Relaxed structures: MnFe15

One point defect at a time was put into MnFe15: Fe vacancy (site 1 of 4); Fe vacancy (site 2 of 4). The perfect cell has 32 atoms. Its lattice was held, and the atoms relaxed.

MnFe15 (Pm-3m), spin-polarized, relaxed in r2SCAN (VASP):
{"group": "Pm-3m", "cell": {"a": 5.702}, "sites": [["Fe", "1b", 0.5, 0.5, 0.5], ["Fe", "3c", 0, 0.5, 0.5], ["Fe", "3d", 0, 0, 0.5], ["Fe", "8g", 0.2534, 0.2534, 0.2534], ["Mn", "1a", 0, 0, 0]]}

A neutral Fe vacancy (site 1 of 4) in MnFe15 (Pm-3m), 32-atom cell, spin-polarized, relaxed in r2SCAN (VASP):
{"group": "Fm-3m", "cell": {"a": 11.403}, "sites": [["Fe", "4b", 0, 0, 0.5], ["Fe", "24d", 0, 0.25, 0.25], ["Fe", "24e", 0, 0, 0.2561], ["Fe", "32f", 0.1167, 0.1167, 0.1167], ["Fe", "32f", 0.1245, 0.1245, 0.3755], ["Mn", "8c", 0.25, 0.25, 0.25]]}

A neutral Fe vacancy (site 1 of 4) in MnFe15 (Pm-3m), 32-atom cell, spin-polarized, relaxed in PBEsol (VASP):
{"group": "Fm-3m", "cell": {"a": 11.139}, "sites": [["Fe", "4b", 0, 0, 0.5], ["Fe", "24d", 0, 0.25, 0.25], ["Fe", "24e", 0, 0, 0.251], ["Fe", "32f", 0.1223, 0.1223, 0.1223], ["Fe", "32f", 0.1262, 0.1262, 0.3738], ["Mn", "8c", 0.25, 0.25, 0.25]]}

A neutral Fe vacancy (site 2 of 4) in MnFe15 (Pm-3m), 32-atom cell, spin-polarized, relaxed in r2SCAN (VASP):
{"group": "I4/mmm", "cell": {"a": 8.063, "c": 11.403}, "sites": [["Fe", "2b", 0, 0, 0.5], ["Fe", "4d", 0, 0.5, 0.25], ["Fe", "4e", 0, 0, 0.2556], ["Fe", "8f", 0.25, 0.25, 0.25], ["Fe", "8h", 0.2427, 0.2427, 0.5], ["Fe", "16n", 0, 0.2326, 0.1182], ["Fe", "16n", 0, 0.2487, 0.3714], ["Mn", "4c", 0, 0.5, 0]]}

A neutral Fe vacancy (site 2 of 4) in MnFe15 (Pm-3m), 32-atom cell, spin-polarized, relaxed in PBEsol (VASP):
{"group": "I4/mmm", "cell": {"a": 7.876, "c": 11.139}, "sites": [["Fe", "2b", 0, 0, 0.5], ["Fe", "4d", 0, 0.5, 0.25], ["Fe", "4e", 0, 0, 0.251], ["Fe", "8f", 0.25, 0.25, 0.25], ["Fe", "8h", 0.2494, 0.2494, 0.5], ["Fe", "16n", 0, 0.2447, 0.1213], ["Fe", "16n", 0, 0.252, 0.3753], ["Mn", "4c", 0, 0.5, 0]]}
